Relaxed structures from a DFT study of these cases:
- Al on In's site with added H near the interface of amorphous HfO2 on amorphous In3GaZn2O8
- Al on In's site near the interface of amorphous HfO2 on amorphous In3GaZn2O8

They can include metastable forms and reference structures, such as a clean host or a free molecule. Learned potentials proposed many of the starting structures, and made any amorphous part.

A periodic cell (Ga10HHf40In30O160Zn20, charge -1), relaxed in r2SCAN:
261
Lattice="11 0 0 0 11 0 0 0 26.6804" pbc="T T T"
O 4.348 5.698 0.318
In 1.736 9.214 0.278
O 5.067 10.982 0.502
O 3.497 8.237 0.72
Ga 0.859 4.032 0.784
In 9.651 1.81 0.942
O 10.535 5.36 0.909
Zn 5.133 1.866 1.022
O 0.406 7.766 1.134
O 6.997 5.262 1.433
Zn 6.921 7.369 1.416
O 7.465 9.61 1.451
O 8.867 7.293 1.555
In 9.664 9.336 1.803
In 1.978 0.925 1.911
O 0.769 10.199 1.938
O 0.608 2.543 1.954
O 1.95 5.022 2.02
In 4.874 9.495 1.976
In 3.684 6.483 2.104
Zn 7.276 0.373 2.255
O 3.605 2.198 2.339
In 8.889 5.235 2.332
O 9.284 0.372 2.447
Ga 0.752 6.448 2.427
O 6.398 2.224 2.527
Zn 5.948 4.093 2.521
O 5.412 7.591 2.747
O 9.141 3.167 2.75
O 3.193 10.45 2.998
Zn 3.033 3.79 3.294
O 2.149 7.334 3.3
O 4.593 5.015 3.486
O 5.875 10.661 3.519
Zn 4.432 0.954 3.715
O 10.532 5.859 3.674
In 1.613 9.257 3.797
O 10.303 9.059 3.893
Zn 7.766 2.379 3.953
In 10.947 3.401 4.027
O 7.869 5.6 4.222
In 10.043 0.141 4.451
O 0.705 1.426 4.628
In 5.791 6.57 4.657
In 9.269 7.349 4.685
O 8.095 0.666 4.948
O 1.897 3.929 4.887
O 7.304 8.046 4.952
In 6.722 9.93 5.327
O 3.888 1.63 5.388
O 7.043 3.052 5.639
O 9.761 3.758 5.696
O 3.926 6.953 5.77
Ga 8.027 4.641 5.852
O 1.852 9.086 5.871
In 2.063 2.187 6.25
In 2.597 5.429 6.226
O 6.216 5.403 6.342
O 4.773 9.752 6.296
H 0.387 0.35 6.425
O 9.874 7.934 6.579
Ga 3.44 8.496 6.631
O 10.543 10.902 6.599
Ga 4.328 0.469 6.787
Zn 5.406 3.506 6.752
In 7.653 1.437 6.944
Zn 0.351 9.043 7.071
O 7.489 10.367 7.237
O 3.61 3.982 7.368
O 5.611 1.569 7.483
O 8.67 5.361 7.492
O 0.961 5.595 7.454
O 2.738 0.506 7.677
In 10.471 4.05 7.721
Ga 9.035 7.118 7.947
O 0.815 2.369 7.96
O 9.058 2.317 8.142
Zn 6.44 5.999 8.137
O 2.994 8.172 8.447
In 10.314 0.591 8.649
O 6.289 4.023 8.771
O 7.447 7.616 8.759
O 0.553 9.767 8.912
Zn 1.283 6.652 9.039
In 7.021 9.76 9.141
O 10.297 7.046 9.289
In 2.676 10.115 9.337
In 4.283 4.434 9.446
Zn 5.387 1.351 9.455
Zn 1.998 2.146 9.481
O 4.865 10.43 9.62
O 5.263 6.374 9.719
O 7.251 1.133 9.782
In 7.963 3.347 9.795
O 9.985 4.275 9.839
O 9.087 10.043 9.774
O 3.936 2.468 9.921
O 2.64 5.613 10.136
Ga 10.512 8.786 10.309
In 3.659 7.426 10.505
O 10.431 1.26 10.578
O 2.262 0.564 10.734
Ga 9.726 5.941 10.821
O 1.214 7.787 10.77
In 6.911 7.083 11.017
O 6.529 9.113 11.143
O 1.595 3.043 11.239
O 7.928 5.282 11.179
In 8.546 0.582 11.316
O 9.094 7.688 11.362
O 3.405 9.144 11.599
Ga 5.032 10.129 11.602
In 10.562 3.089 11.696
O 8.449 2.715 11.813
Zn 0.758 0.395 11.902
In 3.535 1.98 11.985
O 3.984 4.092 12.149
In 2.017 4.9 12.071
O 10.84 9.681 12.085
O 10.825 5.277 12.199
O 5.371 0.895 12.257
O 5.244 6.821 12.47
In 1.394 8.344 12.793
Zn 8.051 4.28 12.934
In 9.126 8.79 13.142
O 8.03 10.664 13.062
O 10.752 1.495 13.192
Ga 4.954 5.17 13.227
O 2.228 6.479 13.474
O 2.539 0.981 13.563
O 5.143 9.85 13.667
O 6.373 4.16 13.774
O 1.17 3.903 13.949
O 10.686 7.578 13.946
Zn 5.792 8.023 13.947
O 7.658 7.695 14.057
Hf 6.326 0.404 14.216
O 9.237 4.651 14.415
Hf 0.063 5.662 14.403
Zn 3.341 10.381 14.367
Zn 9.752 0.703 14.731
Hf 1.141 2.053 14.703
O 2.236 8.775 14.732
O 4.319 5.325 14.999
O 5.198 1.947 15.074
O 8.04 0.431 15.415
Hf 3.103 6.963 15.402
O 0.448 10.932 15.401
Zn 8.298 6.722 15.536
O 10.396 2.415 15.706
Hf 5.815 3.919 15.741
O 4.873 7.977 15.675
O 1.513 5.83 15.971
O 2.448 2.406 16.22
O 5.8 10.758 16.162
O 10.018 5.991 16.277
O 3.081 10.76 16.313
O 7.486 2.824 16.365
Hf 9.252 3.906 16.413
O 6.966 5.456 16.37
Hf 1.346 9.739 16.668
Hf 4.328 1.238 16.832
O 7.636 7.949 17.042
Hf 5.8 8.934 17.186
Hf 7.781 0.944 17.331
O 4.665 3.421 17.329
O 2.502 7.832 17.335
O 10.796 8.307 17.395
O 0.107 4.106 17.618
Hf 0.626 6.435 17.713
O 9.475 10.693 17.661
Hf 1.991 3.329 17.912
O 8.616 4.65 18.216
O 5.928 1.284 18.301
O 9.209 2.068 18.295
Hf 7.075 6.026 18.337
Hf 9.025 8.819 18.331
O 5.299 7.385 18.419
O 4.485 9.892 18.53
O 7.216 10.04 18.513
O 1.28 10.667 18.485
O 3.349 1.901 18.671
O 2.179 5.166 18.76
O 0.877 2.13 19.127
Hf 10.472 0.555 19.242
O 5.972 4.827 19.342
Hf 3.583 8.138 19.343
Hf 5.231 3.009 19.426
Hf 10.032 3.665 19.441
O 10.665 5.856 19.529
O 8.346 7.188 19.485
O 1.457 7.698 19.743
O 9.996 9.485 20.006
Hf 5.9 10.696 20.034
Hf 2.497 0.66 20.071
O 6.816 2.433 20.495
O 4.512 1.031 20.713
O 9.816 1.927 20.731
O 8.699 4.494 20.734
Hf 1.518 5.762 20.663
O 3.615 6.593 20.666
O 2.719 9.688 20.719
O 5.104 9.039 20.915
O 0.641 0.17 21.009
O 4.277 3.684 21.125
O 0.475 3.979 21.052
Hf 9.291 6.336 21.144
Hf 0.701 9.063 21.191
O 7.34 10.659 21.384
O 2.3 1.913 21.704
O 0.097 6.965 21.898
Hf 7.49 3.457 21.993
Hf 0.32 2.125 22.085
O 8.028 7.605 22.086
Hf 4.403 5.482 22.202
O 6.417 5.18 22.38
O 2.266 5.618 22.544
Hf 4.151 2.134 22.634
Hf 3.917 9.109 22.576
Hf 8.216 9.521 22.659
O 1.969 8.546 22.811
O 10.23 9.385 22.794
O 4.197 0.012 23.097
O 8.865 5.352 23.086
O 6.189 2.336 23.247
O 8.897 2.596 23.286
O 4.819 7.344 23.267
O 4.038 4.039 23.608
O 0.614 0.652 23.72
O 0.446 3.23 23.816
Hf 7.266 6.57 23.8
Hf 1.359 6.855 23.833
O 7.29 8.631 24.255
O 8.628 10.907 24.255
O 3.224 1.82 24.543
Hf 9.735 4.184 24.546
Hf 7.521 1.692 24.689
Hf 10.522 10.221 24.693
O 3.768 9.171 24.841
O 6.147 0.157 24.911
O 10.942 5.883 24.899
O 5.771 5.766 24.994
O 2.815 6.28 25.047
Hf 4.143 0.092 25.241
O 0.608 8.476 25.239
Hf 1.187 1.873 25.263
O 8.072 3.487 25.51
O 8.414 6.24 25.489
Hf 3.877 4.276 25.583
Hf 4.501 7.354 25.588
Hf 7.307 9.859 26.069
O 10.862 0.539 26.196
O 10.632 3.099 26.204
O 9.311 9.113 26.195
O 5.343 3.094 26.258
O 2.194 3.474 26.302
Zn 6.774 4.666 26.309
Hf 10.041 7.076 26.353
O 2.4 0.277 26.477
O 6.065 8.255 26.535
O 7.93 0.941 26.644

A periodic cell (Ga10HHf40In30O160Zn20, charge -1), relaxed in r2SCAN:
261
Lattice="11 0 0 0 11 0 0 0 26.6804" pbc="T T T"
O 4.313 5.709 0.319
In 1.712 9.249 0.277
O 5.05 10.984 0.494
Ga 0.817 4.073 0.742
O 3.462 8.241 0.717
In 9.598 1.826 0.937
O 10.481 5.377 0.879
Zn 5.044 1.862 1.059
O 0.397 7.758 1.119
O 6.952 5.284 1.423
Zn 6.883 7.383 1.423
O 7.401 9.637 1.466
O 8.835 7.325 1.566
In 9.611 9.37 1.802
O 0.536 2.601 1.885
O 0.701 10.186 1.914
O 1.908 5.018 2.018
In 4.842 9.498 1.967
In 1.837 0.953 2.051
In 3.641 6.475 2.106
Zn 7.222 0.386 2.307
In 8.848 5.252 2.304
O 3.538 2.175 2.385
Ga 0.72 6.449 2.417
O 9.23 0.389 2.457
O 6.365 2.242 2.51
Zn 5.901 4.105 2.503
O 9.097 3.19 2.717
O 5.364 7.591 2.75
O 3.134 10.416 2.955
O 2.113 7.317 3.308
Zn 2.994 3.771 3.358
O 4.554 5.011 3.5
O 5.794 10.676 3.545
O 10.493 5.856 3.655
Zn 4.306 0.903 3.767
In 1.566 9.236 3.753
Zn 7.734 2.426 3.931
In 10.946 3.439 3.95
O 10.27 9.069 3.91
O 0.708 1.305 4.218
O 7.844 5.615 4.202
In 9.979 0.139 4.498
In 5.731 6.583 4.671
In 9.205 7.357 4.653
O 8.025 0.691 4.913
O 1.831 3.822 4.908
O 7.247 8.07 4.92
In 6.66 9.941 5.346
O 3.574 1.464 5.415
O 6.999 3.097 5.623
O 9.735 3.659 5.625
Ga 8.035 4.654 5.822
O 3.856 6.919 5.798
O 1.872 9.2 5.825
In 1.589 1.484 6.161
In 2.611 5.259 6.246
O 6.274 5.476 6.362
O 4.755 9.765 6.377
O 10.738 0.147 6.549
O 9.838 7.953 6.544
Ga 3.4 8.493 6.618
Ga 4.288 0.51 6.815
Zn 5.458 3.597 6.848
Zn 0.205 9.245 6.791
In 7.646 1.469 6.891
O 7.533 10.395 7.213
O 5.604 1.607 7.442
O 8.755 5.35 7.43
O 0.952 5.562 7.429
In 10.495 4.023 7.637
O 3.779 4.184 7.551
O 2.756 0.478 7.823
O 0.839 2.369 7.947
Ga 9.094 7.087 7.936
O 9.039 2.386 8.084
Zn 6.409 6.057 8.153
In 10.307 0.692 8.533
O 2.997 8.266 8.475
H 1.366 8.814 8.697
O 6.357 4.06 8.825
O 7.515 7.6 8.776
O 0.628 9.466 8.803
Zn 1.218 6.377 9.127
In 7.15 9.749 9.123
O 10.326 6.983 9.314
Zn 5.534 1.406 9.438
Zn 2.108 2.14 9.399
In 2.997 10.176 9.459
In 4.372 4.436 9.59
O 5.091 10.473 9.642
O 9.232 10.031 9.696
O 7.382 1.126 9.759
In 8.033 3.355 9.796
O 10.042 4.265 9.826
O 5.277 6.426 9.754
O 4.03 2.429 9.936
O 2.652 5.573 10.191
Ga 10.52 8.713 10.325
O 10.504 1.231 10.501
In 3.603 7.413 10.509
O 2.296 0.576 10.739
O 1.274 7.766 10.806
Ga 9.733 5.899 10.851
In 6.931 7.081 11.037
O 1.674 3.034 11.21
O 7.947 5.27 11.209
O 6.718 9.139 11.183
In 8.648 0.56 11.309
O 9.144 7.666 11.375
O 3.549 9.201 11.512
In 10.64 3.062 11.643
Ga 5.21 10.127 11.636
O 8.531 2.697 11.801
Zn 0.795 0.362 11.876
In 3.588 1.953 11.982
O 4.066 4.095 12.111
In 2.063 4.853 12.136
O 10.852 9.663 12.067
O 10.859 5.249 12.211
O 5.461 0.912 12.28
O 5.274 6.831 12.491
In 1.355 8.31 12.834
Zn 8.087 4.222 12.946
O 10.797 1.473 13.149
In 9.122 8.782 13.149
O 8.133 10.705 13.094
Ga 5.01 5.171 13.23
O 2.241 6.464 13.489
O 2.589 0.972 13.566
O 5.204 9.849 13.668
O 6.406 4.141 13.79
O 1.199 3.875 13.961
O 10.675 7.553 13.962
Zn 5.813 8.01 13.984
O 7.676 7.673 14.065
Hf 6.353 0.431 14.247
O 9.256 4.624 14.428
Hf 0.071 5.631 14.415
Zn 3.381 10.363 14.361
Zn 9.748 0.683 14.682
Hf 1.155 2.008 14.704
O 2.261 8.766 14.71
O 4.329 5.319 14.983
O 5.2 1.948 15.087
O 8.05 0.443 15.435
Hf 3.11 6.953 15.408
O 0.449 10.909 15.376
Zn 8.311 6.715 15.557
O 10.403 2.391 15.682
O 4.871 7.979 15.686
Hf 5.816 3.921 15.757
O 1.522 5.816 15.978
O 2.445 2.389 16.226
O 5.799 10.761 16.167
O 10.025 5.978 16.28
O 3.082 10.751 16.301
O 7.485 2.828 16.373
Hf 9.267 3.881 16.422
O 6.945 5.472 16.375
Hf 1.348 9.737 16.676
Hf 4.32 1.233 16.843
O 7.634 7.956 17.043
Hf 5.798 8.939 17.2
Hf 7.781 0.95 17.348
O 4.649 3.425 17.331
O 2.489 7.842 17.324
O 10.789 8.309 17.391
O 0.108 4.095 17.616
Hf 0.625 6.439 17.717
O 9.471 10.701 17.669
Hf 1.994 3.331 17.912
O 8.613 4.657 18.209
O 5.924 1.29 18.307
O 9.218 2.084 18.28
Hf 7.074 6.03 18.342
Hf 9.022 8.825 18.336
O 5.293 7.396 18.43
O 4.478 9.906 18.528
O 7.21 10.046 18.518
O 1.276 10.674 18.477
O 3.346 1.899 18.672
O 2.172 5.171 18.76
O 0.883 2.134 19.131
Hf 10.472 0.566 19.245
O 5.962 4.833 19.336
Hf 5.222 3.017 19.436
Hf 10.027 3.679 19.447
Hf 3.578 8.152 19.36
O 10.657 5.864 19.523
O 8.339 7.199 19.489
O 1.453 7.708 19.74
O 9.992 9.494 20.004
Hf 5.886 10.707 20.039
Hf 2.489 0.674 20.082
O 6.811 2.45 20.494
O 4.502 1.043 20.72
O 9.81 1.938 20.722
O 8.684 4.509 20.726
Hf 1.507 5.771 20.665
O 3.604 6.599 20.666
O 2.705 9.7 20.722
O 5.083 9.05 20.917
O 0.63 0.178 21.011
O 4.262 3.697 21.126
O 0.463 3.991 21.052
Hf 9.274 6.349 21.154
Hf 0.687 9.072 21.196
O 7.327 10.672 21.38
O 2.284 1.926 21.707
O 0.082 6.978 21.892
Hf 7.474 3.481 21.998
Hf 0.304 2.136 22.095
O 8.009 7.616 22.088
Hf 4.385 5.497 22.212
O 6.395 5.199 22.379
O 2.247 5.635 22.545
Hf 4.132 2.149 22.644
Hf 3.897 9.126 22.589
Hf 8.196 9.532 22.66
O 1.951 8.56 22.816
O 10.211 9.395 22.793
O 4.164 0.029 23.102
O 8.836 5.364 23.079
O 6.169 2.353 23.238
O 8.883 2.608 23.273
O 4.799 7.359 23.27
O 4.019 4.051 23.608
O 0.59 0.666 23.727
O 0.429 3.246 23.81
Hf 7.237 6.589 23.808
Hf 1.335 6.87 23.835
O 8.606 10.922 24.24
O 7.259 8.652 24.254
O 3.202 1.842 24.549
Hf 9.715 4.193 24.539
Hf 7.502 1.697 24.677
Hf 10.491 10.238 24.697
O 3.743 9.186 24.844
O 6.115 0.177 24.901
O 10.911 5.902 24.89
O 5.738 5.776 24.995
O 2.787 6.296 25.045
O 0.573 8.493 25.238
Hf 4.105 0.111 25.254
Hf 1.162 1.876 25.282
O 8.026 3.507 25.48
O 8.385 6.27 25.485
Hf 3.848 4.287 25.582
Hf 4.469 7.366 25.597
Hf 7.26 9.886 26.077
O 10.823 0.549 26.2
O 10.582 3.106 26.174
O 9.27 9.139 26.204
O 5.286 3.105 26.3
O 2.147 3.512 26.271
Zn 6.731 4.661 26.307
Hf 10.015 7.105 26.346
O 2.365 0.303 26.484
O 6.037 8.265 26.537
O 7.905 0.953 26.62

A periodic cell (Ga10HHf40In30O160Zn20, charge +1), relaxed in HSE06:
261
Lattice="11 0 0 0 11 0 0 0 26.6804" pbc="T T T"
O 5.249 3.366 0.029
In 1.75 9.248 0.244
O 4.369 5.861 0.332
O 5.063 10.998 0.505
Ga 0.851 4.098 0.746
O 3.517 8.326 0.728
In 9.649 1.835 0.936
O 10.513 5.395 0.925
Zn 5.002 1.798 1.122
O 0.498 7.744 1.084
O 7.1 5.404 1.447
Zn 6.976 7.483 1.381
O 7.436 9.692 1.455
O 8.927 7.404 1.597
In 9.62 9.449 1.788
In 1.891 0.931 1.918
O 0.598 2.59 1.897
O 0.697 10.202 1.86
Zn 5.78 4.105 1.96
O 1.964 5.076 1.971
In 4.856 9.54 1.972
In 3.669 6.573 2.108
Zn 7.21 0.443 2.268
In 8.943 5.278 2.367
Ga 0.774 6.474 2.415
O 9.23 0.446 2.487
O 3.534 2.135 2.457
O 6.434 2.283 2.455
O 5.422 7.647 2.733
O 9.17 3.23 2.848
O 3.102 10.41 2.922
Zn 3.098 3.853 3.259
O 4.696 5.037 3.307
O 2.144 7.391 3.3
O 5.754 10.715 3.558
O 10.522 6.02 3.667
In 1.51 9.286 3.7
Zn 4.176 0.837 3.872
Zn 7.618 2.486 3.948
O 10.284 9.166 3.893
In 0.053 3.249 3.955
O 0.663 1.203 4.309
O 8.006 5.606 4.343
In 6.051 6.465 4.392
In 9.87 0.159 4.547
O 1.863 3.952 4.702
In 9.318 7.449 4.667
O 7.362 8.138 4.74
O 7.941 0.749 4.961
In 6.59 9.909 5.314
O 3.426 1.276 5.532
O 7.074 3.229 5.722
O 9.995 3.613 5.696
Ga 8.39 4.517 5.799
O 1.779 9.337 5.769
O 3.557 6.827 5.87
H 4.46 6.43 6.218
In 1.494 1.022 6.286
In 2.396 5.084 6.307
O 5.753 5.814 6.316
O 4.688 9.66 6.328
O 10.567 0.026 6.554
O 9.903 7.892 6.576
Ga 3.234 8.517 6.601
Ga 4.24 0.38 6.934
Zn 5.466 3.674 6.857
In 7.562 1.436 6.974
Zn 0.252 9.182 7.021
O 7.367 10.359 7.192
O 5.521 1.602 7.377
O 8.702 5.302 7.418
O 3.736 4.17 7.521
O 0.896 5.479 7.583
In 10.556 3.895 7.796
O 2.716 0.223 7.926
O 0.834 2.19 7.949
Ga 9.125 7.011 7.945
O 9.032 2.321 8.068
Zn 6.343 6.091 8.121
O 2.745 8.12 8.318
In 10.244 0.574 8.6
O 6.298 4.146 8.742
O 7.513 7.547 8.718
O 0.416 9.77 8.899
Zn 1.414 6.731 9.042
In 6.983 9.634 9.083
O 10.352 7.009 9.314
Zn 5.377 1.33 9.412
Zn 2.103 1.94 9.4
In 4.27 4.483 9.544
In 2.553 9.787 9.584
O 5.004 10.406 9.57
O 7.247 1.322 9.715
O 8.969 10.058 9.741
In 7.944 3.392 9.771
O 9.96 4.234 9.823
O 5.226 6.426 9.831
O 3.961 2.473 9.911
O 2.622 5.659 10.261
Ga 10.438 8.806 10.291
O 10.365 1.207 10.543
O 1.256 8.036 10.742
O 2.275 0.462 10.769
Ga 9.746 5.914 10.814
In 6.948 7.045 10.999
O 1.597 2.975 11.188
O 7.954 5.266 11.174
In 3.742 7.177 11.157
O 6.597 9.059 11.152
In 8.449 0.605 11.254
O 9.107 7.67 11.341
O 3.537 9.152 11.529
Ga 5.132 10.133 11.547
In 10.561 3.029 11.624
O 8.462 2.717 11.788
Zn 0.709 0.393 11.866
In 3.541 1.933 11.947
O 4.005 4.074 12.126
In 1.993 4.785 12.119
O 10.751 9.696 12.102
O 5.401 0.89 12.218
O 10.829 5.232 12.181
O 5.371 6.751 12.559
In 1.274 8.325 12.812
Zn 8.013 4.216 12.934
O 8.003 10.701 13.018
In 9.075 8.812 13.101
O 10.803 1.526 13.182
O 2.57 6.604 13.169
Ga 4.935 5.101 13.293
O 2.601 1.023 13.578
O 5.174 9.867 13.667
O 6.356 4.105 13.814
O 10.655 7.496 13.873
O 1.207 3.945 13.962
Zn 5.843 8.061 13.987
O 7.699 7.748 14.113
Hf 6.342 0.423 14.22
Zn 3.352 10.381 14.343
O 9.17 4.609 14.434
Hf 10.947 5.589 14.392
Zn 9.784 0.755 14.734
Hf 1.183 2.046 14.706
O 2.21 8.78 14.662
O 4.298 5.317 15.031
O 5.201 1.939 15.109
O 8.066 0.456 15.394
Hf 3.12 7.015 15.36
O 0.492 10.977 15.41
Zn 8.277 6.729 15.582
O 10.436 2.463 15.682
O 4.879 7.995 15.683
Hf 5.813 3.91 15.79
O 1.469 5.934 15.827
O 2.462 2.392 16.242
O 5.854 10.774 16.186
O 9.995 5.962 16.271
O 3.114 10.73 16.299
O 7.476 2.818 16.398
O 6.954 5.455 16.404
Hf 9.243 3.881 16.457
Hf 1.366 9.756 16.69
Hf 4.339 1.22 16.857
O 7.642 7.952 17.076
Hf 5.814 8.947 17.205
Hf 7.789 0.934 17.324
O 2.486 7.843 17.274
O 4.656 3.41 17.359
O 10.799 8.307 17.393
O 0.146 4.136 17.611
Hf 0.647 6.433 17.655
O 9.479 10.706 17.677
Hf 2.027 3.336 17.922
O 8.636 4.67 18.242
O 5.948 1.288 18.331
O 9.252 2.1 18.25
Hf 7.082 6.039 18.364
O 5.312 7.405 18.437
Hf 9.044 8.829 18.351
O 4.501 9.912 18.532
O 7.226 10.045 18.522
O 1.295 10.689 18.49
O 3.369 1.904 18.691
O 2.195 5.206 18.722
O 0.907 2.156 19.136
Hf 10.494 0.587 19.236
O 5.983 4.827 19.348
Hf 10.066 3.696 19.442
Hf 3.63 8.164 19.392
Hf 5.246 3.011 19.453
O 10.702 5.9 19.521
O 8.362 7.205 19.502
O 1.519 7.742 19.76
O 10.021 9.508 20.015
Hf 5.907 10.718 20.032
Hf 2.511 0.697 20.1
O 6.836 2.465 20.517
Hf 1.55 5.802 20.644
O 4.532 1.06 20.735
O 9.845 1.962 20.709
O 3.64 6.593 20.681
O 2.735 9.735 20.75
O 8.746 4.522 20.757
O 5.091 9.049 20.908
O 0.654 0.211 21.011
O 0.508 4.011 21.04
Hf 9.326 6.368 21.138
O 4.317 3.708 21.173
Hf 0.727 9.097 21.193
O 7.339 10.674 21.38
O 2.325 1.944 21.734
O 0.131 6.995 21.896
Hf 7.495 3.516 21.992
Hf 0.339 2.17 22.074
O 8.064 7.642 22.086
Hf 4.41 5.506 22.241
O 6.431 5.244 22.383
O 2.279 5.636 22.548
Hf 3.924 9.152 22.586
Hf 8.253 9.555 22.638
Hf 4.177 2.169 22.663
O 1.99 8.564 22.819
O 10.265 9.427 22.801
O 4.221 0.047 23.121
O 8.874 5.408 23.1
O 6.222 2.386 23.274
O 8.926 2.648 23.265
O 4.84 7.399 23.282
O 0.641 0.701 23.729
O 4.087 4.067 23.672
O 0.454 3.271 23.818
Hf 7.278 6.633 23.774
Hf 1.375 6.877 23.82
O 7.322 8.691 24.241
O 8.654 10.937 24.238
Hf 9.754 4.229 24.534
O 3.266 1.853 24.592
Hf 7.585 1.721 24.652
Hf 10.55 10.274 24.684
O 3.739 9.213 24.845
O 6.16 0.238 24.938
O 10.953 5.933 24.916
O 5.782 5.825 25
O 2.846 6.313 25.049
Hf 4.148 0.12 25.248
O 0.613 8.526 25.236
Hf 1.204 1.931 25.26
O 8.06 3.528 25.479
O 8.42 6.301 25.504
Hf 3.884 4.402 25.633
Hf 4.522 7.431 25.585
Hf 7.332 9.926 26.046
O 10.877 0.606 26.191
O 10.616 3.147 26.205
O 9.335 9.18 26.221
O 2.188 3.555 26.275
Zn 6.959 4.889 26.263
Hf 10.073 7.142 26.371
O 2.405 0.313 26.505
O 6.093 8.33 26.511
O 7.983 0.982 26.612
